Relaxed structures: Tc3Ti on amorphous HfO2

The learned potential PET-MAD made the oxide and the electrode by melting and quenching. DFT then relaxed the atoms toward forces of 0.1 eV/Å.

A periodic stack of oxide and electrode (Hf42O84Tc60Ti20), relaxed in r2SCAN:
206
Lattice="10.5 0 0 0 10.5 0 0 0 25.9294" pbc="T T T"
Hf 2.189 0.489 0.035
O 9.145 3.012 0.244
Hf 4.144 5.675 0.285
Hf 5.726 0.039 0.375
O 7.239 9.12 0.94
O 1.496 2.215 1.049
Hf 7.159 6.978 1.064
O 0.51 7.728 1.229
O 1 4.791 1.498
O 9.234 0.618 1.653
O 5.715 5.73 1.676
O 3.627 4.196 1.765
O 3.321 6.881 1.794
O 4.833 9.404 1.844
O 2.132 10.005 1.838
O 6.246 1.069 2.096
Hf 0.109 9.563 2.087
O 8.883 6.517 2.269
Hf 2.064 3.336 2.739
Hf 0.382 6.243 2.67
O 6.788 7.613 3.011
Hf 3.392 8.608 2.961
Hf 6.903 9.613 3.025
Hf 9.208 1.858 3.315
O 0.11 3.263 3.326
Hf 4.431 5.404 3.289
O 9.088 8.93 3.379
O 3.118 1.783 3.632
Hf 5.121 1.768 3.609
O 5.66 3.708 3.594
O 0.273 0.312 3.73
O 1.313 7.812 3.707
O 2.416 5.05 3.914
O 7.849 0.628 4.188
O 8.204 3.396 4.221
O 4.397 7.292 4.174
O 5.317 10.3 4.244
Hf 8.336 7.102 4.282
O 9.878 5.687 4.383
O 2.629 9.634 4.828
Hf 1.628 1.012 5.232
O 7.411 8.87 5.189
O 6.887 6.023 5.29
Hf 9.23 10.034 5.335
O 9.948 1.717 5.396
O 1.633 3.049 5.356
Hf 10.054 3.849 5.372
Hf 6.724 3.97 5.464
O 4.591 4.867 5.451
O 5.756 2.018 5.592
Hf 1.504 8.212 5.728
O 9.837 7.978 5.809
Hf 5.064 6.836 6.148
Hf 6.175 10.341 6.133
Hf 2.658 4.597 6.15
O 2.888 6.774 6.3
O 0.597 10.049 6.298
O 0.691 5.136 6.552
O 5.079 8.752 6.569
O 8.466 3.988 6.66
O 8.071 0.177 6.935
Tc 4.838 2.452 7.465
Tc 9.475 7.88 7.918
Tc 2.675 1.58 8.218
Tc 0.722 0.225 8.266
Ti 0.485 5.348 8.4
Tc 3.19 6.592 8.443
Tc 7.753 1.55 8.491
Tc 8.354 4.314 8.677
Tc 5.122 8.397 8.687
Tc 7.995 9.387 8.742
Tc 5.333 0.563 8.787
Tc 2.86 9.445 8.831
Tc 6.161 5.75 8.874
Tc 3.311 4.16 8.957
Tc 6.173 3.274 9.386
Tc 0.819 7.98 9.459
Tc 0.982 2.837 9.624
Tc 8.6 6.623 9.832
Tc 9.897 0.44 10.341
Ti 4.246 2.048 10.617
Tc 8.759 2.608 10.588
Tc 1.678 5.763 10.602
Tc 6.465 7.828 10.63
Tc 7.033 0.386 10.742
Tc 4.479 5.534 10.737
Ti 2.008 0.135 10.751
Tc 3.344 7.746 10.889
Tc 4.678 9.873 11.048
Tc 9.879 4.9 11.056
Tc 8.861 8.88 11.339
Ti 7.079 4.931 11.364
Tc 2.268 3.591 11.632
Ti 0.547 7.706 12.106
Tc 6.562 2.627 12.23
Ti 0.475 2.049 12.5
Tc 4.52 4.037 12.727
Tc 0.586 10.04 12.828
Ti 8.522 0.603 12.942
Tc 3.145 1.375 12.899
Tc 8.346 6.483 12.88
Tc 5.49 6.682 12.902
Ti 5.628 0.656 13.105
Tc 6.574 8.823 13.076
Tc 3.295 9.153 13.051
Tc 8.767 3.557 13.153
Ti 2.736 6.267 13.224
Tc 0.432 4.917 13.388
Tc 9.119 8.593 14.077
Tc 6.595 4.594 14.152
Tc 2.29 3.641 14.393
Tc 1.701 8.621 14.817
Ti 4.657 2.445 15.046
Tc 0.04 6.781 14.992
Ti 2.068 0.822 15.082
Tc 10.04 2.546 15.067
Tc 4.357 5.298 15.118
Ti 7.469 2.054 15.228
Tc 4.271 7.792 15.24
Tc 4.566 10.391 15.231
Tc 9.915 0.154 15.395
Tc 7.12 9.834 15.377
Ti 8.742 4.977 15.499
Ti 6.677 7.043 15.471
Ti 2.219 6.238 16.347
Tc 0.815 3.928 16.627
Tc 6.187 4.31 16.686
Tc 8.701 7.888 16.669
Tc 3.3 3.424 16.837
Ti 0.615 8.784 17.05
Tc 6.103 1.394 17.245
Tc 3.194 8.923 17.212
Tc 3.487 0.985 17.391
Tc 8.646 10.222 17.398
Ti 0.943 1.593 17.528
Tc 10.311 5.864 17.672
Ti 5.745 9.184 17.676
Ti 8.164 3.287 17.788
Tc 7.788 5.942 17.968
Ti 4.448 6.181 18.202
Tc 1.979 7.137 18.515
O 6.901 2.318 19.072
Hf 4.966 3.148 19.165
O 8.778 0.06 19.426
O 0.705 1.831 19.46
O 6.218 9.095 19.541
O 3.597 4.75 19.661
O 0.817 5.429 19.656
Hf 1.818 3.589 19.764
O 7.871 6.61 19.895
O 5.224 6.734 19.895
Hf 6.936 0.441 20.012
Hf 0.189 10.386 19.979
O 3.45 2.215 20.281
O 2.109 10.031 20.602
Hf 9.671 6.075 20.667
O 10.399 8.43 20.834
O 5.861 4.104 20.871
Hf 6.713 7.771 21.026
O 9.114 4.207 21.194
Hf 4.496 5.571 21.413
O 7.788 1.588 21.506
O 5.493 0.547 21.553
Hf 3.542 0.588 21.591
Hf 1.905 8.231 21.584
O 1.336 3.492 21.804
O 2.706 6.399 21.797
O 7.564 9.51 21.817
O 10.288 0.461 21.912
Hf 7.411 3.479 21.903
O 8.432 7.111 22.303
O 0.281 6.219 22.419
O 3.601 9.064 22.37
O 5.455 7.065 22.51
Hf 10.425 2.315 22.753
Hf 9.442 8.934 22.766
O 3.801 4.321 22.872
Hf 6.981 0.646 23.232
O 3.084 1.436 23.273
Hf 1.846 5.132 23.287
O 0.993 8.76 23.262
O 6.022 2.54 23.435
O 7.575 4.738 23.452
O 8.556 2.33 23.672
O 10.41 4.102 23.847
Hf 9.231 5.955 23.953
Hf 4.425 8.204 24.068
O 8.647 10.264 24.059
Hf 4.148 2.855 24.268
O 5.666 9.843 24.309
O 9.555 7.85 24.547
O 0.551 1.695 24.609
O 2.988 6.677 24.568
O 2.514 3.958 24.995
O 0.64 5.919 25.04
Hf 7.343 3.608 25.111
Hf 1.095 7.924 25.207
O 2.881 9.197 25.194
O 7.131 1.344 25.471
O 5.371 4.087 25.459
O 5.466 7.162 25.52
Hf 9.249 0.99 25.568
O 8.074 5.545 25.708
O 4.087 1.286 25.824
Hf 0.587 3.722 25.807
O 0.304 9.979 25.919

A periodic stack of oxide and electrode (Hf42O84Tc60Ti20), relaxed in r2SCAN:
206
Lattice="10.5 0 0 0 10.5 0 0 0 25.7698" pbc="T T T"
Hf 7.798 6.637 0.134
O 1.083 0.927 0.156
O 6.602 8.821 0.254
Hf 7.739 0.019 0.448
Hf 5.478 3.037 0.367
O 9.293 8.144 0.612
O 4.564 1.134 0.667
O 7.197 1.911 0.801
O 1.088 5.685 1.128
Hf 2.549 7.343 1.122
O 3.872 8.988 1.186
O 9.425 0.001 1.621
O 3.95 3.37 1.726
O 9.544 3.073 1.761
Hf 0.402 1.38 2.001
O 6.259 4.099 1.984
O 4.263 6.588 1.985
O 6.969 6.853 1.997
Hf 5.603 8.386 2.025
O 2.341 0.599 2.301
O 6.88 9.983 2.325
O 1.469 8.408 2.462
Hf 10.432 4.761 2.639
Hf 9.961 8.636 2.6
Hf 4.128 1.513 2.685
Hf 7.707 2.886 2.741
O 9.498 6.62 2.763
Hf 4.469 4.891 3.011
O 1.103 3.056 3.106
O 6.11 1.666 3.475
O 8.485 4.56 3.719
O 2.619 5.243 3.75
O 0.245 10.497 3.689
Hf 7.647 6.566 3.912
O 8.61 1.55 4.026
O 4.101 10.397 3.984
O 6.029 8.261 4.115
O 8.543 8.581 4.076
Hf 2.116 9.706 4.18
O 3.797 2.82 4.291
Hf 7.171 10.492 4.303
O 5.824 5.439 4.412
O 0.413 5.182 4.65
O 3.224 7.823 4.668
O 0.657 8.191 4.806
Hf 1.922 3.485 4.918
O 1.922 1.304 5.126
Hf 1.82 6.52 5.325
Hf 10.166 1.096 5.44
O -0.001 3.05 5.73
Hf 4.788 8.536 5.74
Hf 4 1.166 5.815
O 8.533 10.321 5.812
O 8.213 6.703 5.935
O 5.774 10.411 5.894
Hf 9.514 8.506 6.137
Hf 9.335 4.81 6.154
O 3.078 4.951 6.192
O 3.104 9.793 6.201
O 7.421 4.049 6.258
Hf 5.396 4.761 6.433
O 5.09 2.726 6.563
O 5.495 6.93 6.74
O 0.315 10.069 6.689
O 0.244 6.647 6.766
Ti 7.712 3.123 7.946
Tc 0.022 3.165 7.914
Ti 7.338 6.81 7.92
Tc 5.636 10.232 8.061
Tc 2.688 4.509 8.227
Tc 3.234 10.244 8.245
Ti 10.169 0.32 8.364
Ti 4.922 2.335 8.446
Ti 0.342 5.966 8.546
Tc 4.666 7.327 8.772
Tc 8.388 9.004 8.803
Tc 2.496 2.178 9.001
Tc 5.623 4.934 9.177
Tc 8.708 4.79 9.426
Tc 7.269 0.786 9.457
Tc 2.644 6.179 9.952
Tc 9.321 2.193 10.066
Tc 6.135 8.858 10.139
Ti 0.765 8.346 10.235
Tc 3.36 8.943 10.342
Tc 1.361 0.56 10.351
Tc 0.889 3.744 10.403
Tc 4.554 0.822 10.549
Tc 8.93 7.412 10.46
Tc 6.628 3.132 10.632
Tc 3.975 3.735 10.676
Ti 6.888 6.108 10.979
Tc 9.531 10.141 11.135
Tc 0.249 5.886 11.584
Tc 4.566 6.798 11.601
Tc 7.299 0.76 11.94
Tc 8.671 3.977 11.913
Ti 2.328 2.257 12.119
Tc 2.572 5.054 12.279
Tc 7.599 8.715 12.379
Tc 4.861 9.581 12.357
Tc 10.106 1.767 12.502
Tc 2.316 7.667 12.528
Ti 5.234 2.063 12.75
Ti 1.695 10.086 12.722
Tc 10.122 8.216 12.844
Tc 5.826 4.676 12.982
Tc 8.495 6.077 13.221
Tc 0.37 3.913 13.607
Tc 6.082 7.287 13.621
Tc 9.281 0 13.996
Ti 7.778 2.855 14.005
Tc 3.831 6.246 14.206
Ti 3.415 3.694 14.338
Tc 0.878 6.327 14.257
Tc 3.618 0.867 14.372
Ti 6.327 10.228 14.378
Tc 3.784 8.859 14.559
Tc 1.342 1.651 14.771
Tc 0.921 8.882 15.001
Ti 8.387 8.007 15.205
Tc 5.625 2.61 15.382
Ti 9.271 5.132 15.423
Tc 6.355 5.25 15.483
Tc 9.672 2.449 15.79
Tc 1.546 4.447 16.041
Tc 7.619 0.888 16.088
Tc 5.515 7.738 16.223
Tc 2.655 7.361 16.256
Tc 10.027 10.276 16.438
Tc 2.514 10.236 16.547
Tc 5.105 0.079 16.583
Tc 3.423 2.319 16.621
Tc 4.077 5.09 16.677
Tc 7.779 3.615 16.938
Ti 10.473 7.016 17.037
Tc 7.848 6.476 17.14
Tc 7.148 9.222 17.331
Ti 0.857 1.823 17.596
Tc 10.417 4.624 17.767
Ti 5.586 3.386 18.067
Tc 4.277 8.45 18.136
Tc 2.131 6.565 18.396
Ti 1.603 9.051 18.367
Ti 2.463 4.054 18.626
Hf 7.939 1.345 18.789
O 9.951 1.243 18.947
O 7.704 9.822 19.229
Hf 3.492 1.131 19.272
O 5.701 1.792 19.301
O 1.759 2.361 19.507
Hf 8.184 4.633 19.561
O 5.04 7.508 19.88
O 4.331 9.947 19.874
O 6.037 4.311 19.993
O 1.48 10.092 19.963
O 10.232 4.412 20.14
O 2.423 5.296 20.161
Hf 6.114 9.305 20.322
O 8.236 2.706 20.433
O 7.502 6.408 20.392
Hf 10.473 2.348 20.58
O 10.057 7.407 20.907
Hf 5.523 6.058 21.082
Hf 5.815 2.59 21.221
O 3.894 2.039 21.33
O 6.656 0.557 21.425
Hf 0.908 5.859 21.356
Hf 0.433 9.243 21.44
O 1.906 7.734 21.717
O 9.878 0.741 21.763
Hf 8.412 7.128 22.113
O 6.562 8.264 22.059
O 1.212 2.461 22.196
O 4.632 4.345 22.202
O 9.419 5.317 22.508
O 9.164 9.039 22.576
O 6.799 5.608 22.773
Hf 8.082 0.866 22.881
O 6.892 2.65 22.95
Hf 2.989 3.078 22.934
O 1.911 4.997 22.929
O 4.417 7.011 22.863
O 1.113 9.724 23.314
O 9.256 2.505 23.629
Hf 2.582 7.878 23.598
Hf 8.179 4.193 23.689
O 0.526 7.065 23.857
Hf 0.555 1.482 23.967
Hf 4.982 5.383 24.027
Hf 5.896 8.596 24.028
O 2.757 1.344 24.052
O 8.169 7.612 24.187
O 4.003 9.299 24.214
O 6.84 10.437 24.209
Hf 10.051 8.727 24.514
O 9.329 0.186 24.665
O 1.065 3.324 24.734
O 4.153 3.648 24.674
Hf 0.887 5.243 24.852
O 2.899 6.341 25.03
O 6.648 4.465 25.108
O 5.839 6.838 25.119
O 9.217 5.236 25.269
O 1.725 8.702 25.509
Hf 2.968 0.036 25.66

A periodic stack of oxide and electrode (Hf42O84Tc60Ti20), relaxed in r2SCAN:
206
Lattice="10.5 0 0 0 10.5 0 0 0 25.561" pbc="T T T"
Hf 5.411 4.269 0.036
O 0.579 1.007 0.064
Hf 2.091 10.294 0.105
Hf 0.932 4.554 0.222
Hf 6.428 9.574 0.291
O 7.305 4.911 0.535
O 7.207 7.759 0.886
O 3.71 0.468 0.993
O 9.805 5.961 0.994
O 10.178 3.291 1.091
O 1.925 6.351 1.105
Hf 9.36 1.06 1.155
O 4.627 6.016 1.246
O 2.386 3.999 1.493
O 5.489 3.032 1.717
O 1.923 9.168 1.715
O 9.719 9.195 1.657
O 7.997 2.458 1.764
O 7.446 0.015 1.89
Hf 0.471 7.65 1.908
Hf 3.563 2.396 1.957
Hf 8.648 4.35 1.988
O 5.131 8.969 2.084
Hf 6.003 7.171 2.465
O 2.171 1.142 2.865
Hf 3 5.601 2.879
O 7.313 5.693 2.947
Hf 3.474 9.902 2.891
Hf 6.585 1.683 3.04
O 9.975 0.785 3.071
O 4.728 1.003 3.385
O 1.974 7.477 3.373
Hf 8.866 9.477 3.526
O 3.624 3.746 3.644
O 9.868 7.366 3.601
O 4.585 6.588 3.853
O 7.362 8.061 3.862
O 9.251 4.51 3.961
O 6.771 3.26 4.217
O 7.662 0.429 4.432
Hf 0.993 0.849 4.514
O 1.788 5.373 4.512
O 0.973 2.887 4.575
Hf 8.303 6.338 4.561
O 2.752 10.057 4.785
O 0.072 9.409 4.877
Hf 1.003 7.252 5.16
Hf 2.654 3.74 5.465
O 5.154 8.959 5.622
Hf 10.039 3.749 5.702
O 9.845 1.567 5.893
O 6.754 5.82 5.892
O 9.917 5.99 5.886
Hf 4.821 6.937 5.877
Hf 6.196 3.704 6.011
Hf 4.272 0.313 6.064
O 5.826 1.685 6.103
O 2.817 1.811 6.131
O 4.371 4.743 6.116
O 2.846 7.291 6.119
Hf 7.861 1.085 6.289
O 8.134 3.284 6.6
O 1.197 4.264 6.838
Tc 0.177 9.244 7.088
Tc 6.002 8.966 7.529
Tc 9.281 6.689 7.79
Ti 6.982 6.272 7.923
Ti 2.659 8.114 7.851
Tc 8.462 9.347 7.854
Tc 10.159 1.138 8.025
Tc 2.644 1.87 8.282
Tc 4.312 4.663 8.286
Tc 9.133 3.456 8.609
Ti 0.874 4.604 8.679
Tc 4.25 10.201 8.787
Tc 1.54 10.28 9.072
Tc 4.798 2.436 9.18
Tc 5.116 7.544 9.435
Ti 0.241 7.803 9.367
Ti 6.886 0.472 9.52
Tc 7.061 3.416 9.641
Tc 2.869 6.108 9.559
Tc 7.597 8.239 9.912
Tc 0.763 2.081 10.117
Ti 8.707 5.735 10.133
Tc 9.447 10.37 10.184
Tc 5.481 5.081 10.471
Tc 2.741 8.614 10.561
Ti 2.971 3.697 10.704
Tc 3.462 0.912 11.047
Tc 5.181 9.393 11.188
Tc 8.609 1.821 11.272
Tc 1.002 6.233 11.266
Tc 10.181 4.062 11.4
Tc 9.478 8.187 11.63
Ti 5.684 2.048 11.694
Tc 1.192 10.45 11.757
Tc 6.831 6.999 11.877
Ti 3.754 6.782 12.053
Tc 7.36 4.162 12.192
Ti 7.398 10.011 12.258
Tc 9.281 5.937 12.821
Tc 0.249 2.148 12.915
Tc 4.597 4.635 12.893
Tc 3.275 9.329 13.148
Ti 3.056 2.154 13.201
Tc 0.918 7.99 13.243
Tc 9.749 10.309 13.328
Ti 1.673 5.014 13.432
Tc 5.177 0.496 13.721
Tc 5.715 8.354 13.661
Tc 7.931 1.719 13.761
Tc 6.656 5.731 14.158
Ti 8.525 7.873 14.201
Ti 9.251 3.847 14.284
Ti 5.862 3.094 14.39
Tc 1.63 0.186 14.482
Tc 4.058 6.8 14.69
Tc 7.551 9.973 15.134
Tc 0.117 6.04 15.152
Tc 1.348 2.998 15.275
Tc 3.732 4.284 15.323
Tc 9.801 1.383 15.613
Ti 2.013 8.083 15.555
Tc 3.541 1.684 15.71
Tc 10.218 9.25 15.742
Tc 4.223 9.625 15.693
Tc 6.376 7.721 16.062
Tc 6.088 1.116 16.228
Tc 8.432 5.778 16.209
Tc 7.74 3.273 16.381
Tc 2.122 5.51 16.547
Tc 5.79 5.311 16.577
Ti 10.331 3.834 17.164
Tc 8.61 8.304 17.177
Ti 1.751 0.164 17.31
Tc 8.334 0.972 17.42
Tc 5.215 3.133 17.434
Ti 4.145 7.597 17.359
Tc 2.586 3.101 17.739
Ti 0.213 6.885 17.652
Tc 6.364 9.577 17.7
Tc 4.07 0.533 17.937
O 4.113 4.11 18.973
O 9.405 7.77 18.969
O 0.71 10.422 19.073
Hf 7.926 3.81 19.209
O 10.094 3.815 19.216
O 4.015 7.452 19.255
O 8.658 1.491 19.433
O 6.194 2.679 19.457
O 7.11 5.673 19.532
O 1.089 6.871 19.465
Hf 0.28 1.814 19.674
Hf 1.519 4.916 19.745
O 2.131 2.833 19.85
Hf 4.998 5.758 19.817
O 4.489 0.769 20.023
O 6.594 9.536 19.97
Hf 7.741 7.669 20.173
Hf 0.458 8.653 20.192
Hf 4.407 9.2 20.232
Hf 6.928 0.999 20.5
Hf 4.276 2.757 20.546
O 2.393 9.262 20.739
O 3.137 5.366 20.905
O 5.795 7.398 21.128
O 9.108 8.839 21.231
O 7.975 3.272 21.315
O 5.467 4.488 21.39
O 0.369 1.693 21.575
O 8.438 6.31 21.628
O 0.794 4.841 21.707
O 0.824 7.787 22.046
O 5.706 1.687 22.07
O 7.965 0.414 22.204
O 4.42 9.459 22.331
O 3.382 2.964 22.395
Hf 7.217 4.709 22.416
Hf 2.621 4.842 22.842
Hf 10.216 6.191 22.764
Hf 2.33 8.993 22.773
O 3.431 7.147 23.076
Hf 5.444 7.857 23.119
Hf 9.031 9.396 23.244
O 0.378 10.119 23.291
Hf 0.528 1.742 23.522
O 2.692 0.483 23.744
Hf 7.446 1.62 23.69
Hf 4.324 1.652 23.695
O 8.885 5.075 23.819
O 6.367 6.11 23.866
O 7.114 8.652 23.915
O 9.252 2.303 24.044
O 6.4 3.39 23.969
O 1.304 5.899 24.141
O 9.512 7.639 24.139
O 1.462 3.412 24.168
O 3.859 5.118 24.484
O 5.862 0.663 24.647
O 2.019 8.503 24.77
O 8.347 0.097 24.99
Hf 8.032 6.529 25.046
O 4.783 8.338 25.055
Hf 3.297 6.931 25.214
O 4.031 2.71 25.308

A periodic stack of oxide and electrode (Hf42O84Tc60Ti20), relaxed in r2SCAN:
206
Lattice="10.5 0 0 0 10.5 0 0 0 25.507" pbc="T T T"
Hf 5.578 4.791 0.051
O 5.17 0.872 0.212
O 9.123 8.597 0.162
Hf 3.505 7.431 0.315
Hf 3.397 2.345 0.412
Hf 7.405 7.449 0.576
O 1.437 1.748 0.731
O 9.077 3.076 0.891
O 9.221 6.332 1.028
O 7.524 0.108 1.097
O 5.427 8.1 1.051
O 3.16 9.323 1.141
O 1.724 6.744 1.249
Hf 7.086 2.141 1.267
O 6.846 5.582 1.52
O 5.285 3.2 1.568
O 4.221 5.844 1.557
Hf 5.229 10.055 1.739
O 0.688 9.774 1.753
O 2.861 3.597 2.006
Hf 8.92 4.715 2.121
O 3.621 1.062 2.209
Hf 9.195 9.613 2.272
O 7.606 8.299 2.498
Hf 2.25 5.412 2.691
O 0.266 4.281 2.843
O 7.739 3.162 2.883
O 6.048 1.059 3.045
Hf 2.281 10.152 2.963
Hf 5.657 5.687 3.204
Hf 4.143 2.642 3.462
O 4.477 9.56 3.602
O 9.008 0.401 3.663
O 9.785 8.198 3.715
O 7.865 5.556 3.814
O 1.486 1.208 3.88
O 3.755 6.084 4.064
O 5.564 3.974 4.24
Hf 0.726 2.927 4.295
O 5.927 7.295 4.336
O 2.214 8.694 4.348
O 2.66 3.765 4.434
O 1.302 6.114 4.38
Hf 7.964 7.602 4.479
Hf 7.492 3.409 4.87
Hf 5.703 0.29 4.978
Hf 4.087 8.021 4.968
O 9.402 2.517 5.108
O 4.254 1.574 5.159
Hf 0.571 7.824 5.328
O 7.49 9.483 5.329
Hf 8.926 0.506 5.705
O 7.024 1.683 5.815
O 10.497 9.761 5.798
Hf 2.556 5.224 5.95
O 9.222 6.955 5.958
O 0.849 3.885 6.13
O 4.869 9.386 6.216
O 7.958 4.633 6.314
O 3.174 7.185 6.548
O 0.955 6.302 6.827
Hf 9.802 5.052 7.035
Tc 6.52 9.078 7.538
Tc 1.669 2.964 7.792
Tc 6.807 5.645 7.757
Tc 8.616 7.807 7.845
Tc 0.268 9.586 7.793
Tc 4.609 6.431 7.94
Ti 4.19 1.629 8.124
Tc 6.82 1.881 8.184
Ti 1.64 7.429 8.252
Tc 1.986 0.361 8.77
Tc 9.977 1.625 8.832
Tc 3.287 4.356 8.835
Tc 4.124 9.157 8.882
Tc 8.473 10.19 8.929
Tc 8.303 3.463 9.152
Tc 0.564 4.322 9.541
Tc 8.964 5.901 9.594
Ti 6.608 7.703 9.562
Tc 6.12 10.483 9.756
Ti 6.035 4.811 9.896
Tc 9.855 8.199 10.11
Tc 3.889 6.944 10.25
Tc 5.026 2.485 10.404
Ti 2.125 2.231 10.524
Tc 1.488 6.334 10.541
Tc 2.096 8.924 10.551
Ti 10.443 0.183 10.841
Ti 3.902 0.346 10.965
Ti 7.72 1.735 11.001
Tc 9.987 2.903 11.262
Tc 3.648 4.528 11.307
Ti 7.884 9.446 11.646
Tc 7.682 6.933 11.82
Tc 4.976 8.698 11.844
Tc 7.795 4.347 11.858
Tc 9.934 5.815 12.14
Tc 5.386 6.219 12.309
Ti 1.432 4.227 12.433
Tc 0.331 8.284 12.401
Tc 5.944 0.804 12.621
Tc 5.62 3.549 12.812
Tc 2.098 10.094 12.819
Tc 3.231 2.115 12.873
Ti 2.789 7.155 12.903
Tc 0.607 1.576 13.245
Tc 8.798 0.557 13.506
Ti 9.543 3.563 13.718
Tc 3.579 4.658 14.026
Tc 6.744 8.834 13.954
Ti 9.139 7.875 14.071
Ti 7.463 5.643 14.18
Tc 4.287 10.057 14.157
Tc 0.836 5.998 14.344
Tc 7.311 2.926 14.635
Tc 4.808 7.249 14.638
Tc 4.717 2.22 14.877
Tc 0.15 9.97 14.853
Tc 1.467 3.42 14.953
Tc 2.216 8.384 14.991
Tc 6.662 0.562 15.192
Tc 2.309 0.955 15.326
Tc 5.462 4.74 15.657
Tc 9.619 4.663 15.943
Tc 2.95 6.201 16.082
Tc 8.519 9.418 16.115
Ti 8.966 1.663 16.194
Tc 0.032 7.331 16.235
Tc 8.06 6.941 16.357
Ti 5.959 8.59 16.422
Tc 4.235 0.255 16.794
Ti 3.355 3.439 16.783
Tc 7.632 4.477 17.054
Ti 1.595 9.525 17.115
Ti 6.005 2.26 17.364
Ti 0.792 2.829 17.378
Tc 1.263 5.285 17.411
Tc 3.833 8.398 17.421
Tc 5.399 6.245 17.465
Tc 6.917 0.063 17.739
O 9.721 1.87 18.084
Tc 2.759 1.398 18.263
O 0.545 9.2 18.747
O 8.035 4.283 19.081
Hf 0.357 0.592 19.297
O 6.006 2.499 19.34
O 1.729 5.984 19.35
Hf 8.125 2.32 19.43
O 5.814 5.986 19.535
Hf 0.179 7.365 19.591
O 3.824 8.369 19.561
O 6.462 9.981 19.699
Hf 3.843 6.327 19.801
O 8.688 7.815 19.915
O 3.445 4.319 19.984
O 8.982 0.329 20.149
O 3.451 1.222 20.188
Hf 1.311 4.127 20.271
Hf 7.762 5.922 20.288
Hf 4.548 9.986 20.407
O 9.923 5.609 20.542
O 10.239 2.749 20.566
Hf 4.625 2.904 20.78
Hf 7.727 9.212 21.054
O 0.933 0.499 21.198
O 1.137 7.89 21.206
O 7.721 2.024 21.453
O 7.019 7.293 21.695
O 3.905 6.762 21.915
Hf 9.711 1.361 22.025
O 2.748 3.072 21.969
O 7.924 4.796 22.023
O 3.2 9.72 22.014
O 5.794 9.377 22.076
O 5.474 3.983 22.189
O 1.289 4.983 22.17
O 4.736 1.32 22.268
Hf 2.481 1.131 22.356
O 8.855 10.023 22.614
Hf 9.818 5.156 22.697
Hf 2.344 7.998 22.704
Hf 7.095 3.106 23.02
Hf 5.682 7.346 23.201
O 9.277 2.988 23.333
Hf 2.981 4.671 23.445
O 9.729 6.974 23.36
O 0.777 1.411 23.499
Hf 5.08 0.012 23.76
O 6.943 1.059 23.869
O 4.127 8.534 24.093
O 2.096 6.488 24.19
O 3.065 0.693 24.348
O 1.195 8.756 24.305
O 4.427 6 24.381
O 6.714 8.81 24.42
O 4.372 3.478 24.549
O 6.83 6.223 24.531
Hf 8.243 10.16 24.549
O 10.357 4.906 24.698
O 1.994 3.603 24.757
Hf 0.066 2.847 25.024
O 6.966 3.409 25.062
Hf 0.139 6.927 25.119
O 9.804 0.684 25.267
Hf 1.224 10.464 25.347
